Relaxed structures: InAs0.5P0.5/In0.75Al0.25As on InAs0.6875P0.3125(001)

Each layer is strained to the substrate's lattice, and an alloy is one quasirandom cell.

Bulk InAs0.5P0.5, strained in its (001) plane (InAs0.5P0.5), relaxed in r2SCAN+rVV10:
{"group": "C2", "cell": {"a": 12.046, "b": 12.046, "c": 11.88, "beta": 90.0}, "sites": [["As", "4c", 0.125, 0.8732, 0.8732], ["As", "4c", 0.1251, 0.3768, 0.8726], ["As", "4c", 0.1267, 0.125, 0.6229], ["As", "4c", 0.1269, 0.125, 0.1271], ["In", "2a", 0, 0.2502, 0], ["In", "2a", 0, 0.7443, 0], ["In", "2b", 0, 0.2557, 0.5], ["In", "2b", 0, 0.7497, 0.5], ["In", "4c", 0.0026, 0.5029, 0.2543], ["In", "4c", 0.0028, 0.997, 0.2542], ["In", "4c", 0.2443, 0.75, 0.2503], ["In", "4c", 0.2469, 0.5027, 0.004], ["In", "4c", 0.2471, 0.4974, 0.5038], ["In", "4c", 0.2497, 0.7501, 0.7418], ["P", "4c", 0.1231, 0.625, 0.1272], ["P", "4c", 0.1233, 0.625, 0.6228], ["P", "4c", 0.125, 0.3768, 0.3769], ["P", "4c", 0.1251, 0.8732, 0.3774]]}

A superlattice of the two layers (5 Al, 38 As, 43 In and 10 P atoms), relaxed in r2SCAN:
96
Lattice="8.5178 0 0 0 8.5178 0 0 0 35.6026" pbc="T T T"
In 0.008 8.498 0.707
In 4.25 8.514 0.732
In 0.046 4.277 0.789
In 4.216 4.263 0.776
As 6.391 8.502 2.244
P 2.137 4.271 2.257
As 6.384 4.272 2.26
As 2.125 8.506 2.259
In 2.13 2.178 3.718
In 6.391 2.126 3.762
In 2.165 6.34 3.756
In 6.35 6.39 3.804
P 4.243 6.372 5.25
As 0.016 2.146 5.269
As 4.245 2.142 5.265
As 0.014 6.373 5.266
In 4.212 8.465 6.713
In 0.001 4.262 6.817
In 4.257 4.308 6.762
In 0.052 8.516 6.767
P 2.145 4.273 8.219
P 6.373 4.276 8.218
P 2.149 8.502 8.217
As 6.374 8.504 8.212
In 2.175 2.127 9.622
In 6.343 2.174 9.669
In 6.389 6.346 9.714
In 2.132 6.389 9.668
As 0.016 2.13 11.127
P 4.243 2.14 11.116
P 0.017 6.383 11.12
P 4.245 6.377 11.114
In 4.257 8.515 12.522
In 0.055 4.307 12.603
In 4.209 4.26 12.555
In 0.002 8.465 12.605
As 6.376 4.271 14.039
P 2.148 4.274 14.059
As 2.164 8.5 14.097
As 6.354 8.498 14.096
In 2.151 2.189 15.531
In 6.37 2.151 15.571
In 2.2 6.324 15.581
In 6.318 6.356 15.617
As 0.014 2.139 17.049
As 0.01 6.379 17.035
As 4.247 2.244 17.118
P 4.248 6.271 17.123
Al 4.253 4.309 18.492
In 4.243 8.474 18.47
In 0.005 4.267 18.576
In 0.017 8.51 18.553
As 6.254 4.274 19.937
As 2.263 4.283 19.96
As 2.164 8.497 20.049
As 6.356 8.508 20.006
In 6.309 2.149 21.486
In 2.21 2.153 21.502
In 6.323 6.373 21.518
In 2.202 6.366 21.574
As 8.512 2.14 22.903
As 8.497 6.383 22.974
As 4.265 2.131 23.145
As 4.291 6.39 23.196
Al 4.278 0.022 24.479
In 8.489 0.029 24.459
Al 4.279 4.239 24.472
In 8.487 4.234 24.456
As 2.235 0.003 25.84
As 2.226 4.256 25.814
As 6.272 0.104 25.935
As 6.281 4.156 25.91
In 6.329 6.375 27.347
In 2.187 2.144 27.356
Al 6.33 2.146 27.351
In 2.193 6.374 27.352
As 8.414 2.129 28.683
As 0 6.393 28.779
As 4.365 2.227 28.86
As 4.264 6.294 28.961
In 4.285 0.028 30.331
In 8.488 0.028 30.268
Al 4.28 4.234 30.314
In 8.497 4.235 30.259
As 2.216 4.229 31.68
As 6.3 4.251 31.73
As 2.11 0.024 31.782
As 6.407 0.007 31.855
In 2.144 6.359 33.24
In 2.134 2.155 33.298
In 6.384 2.168 33.332
In 6.376 6.349 33.311
As 4.247 2.144 34.843
As 0.012 2.162 34.84
As 0.022 6.353 34.792
As 4.237 6.374 34.822
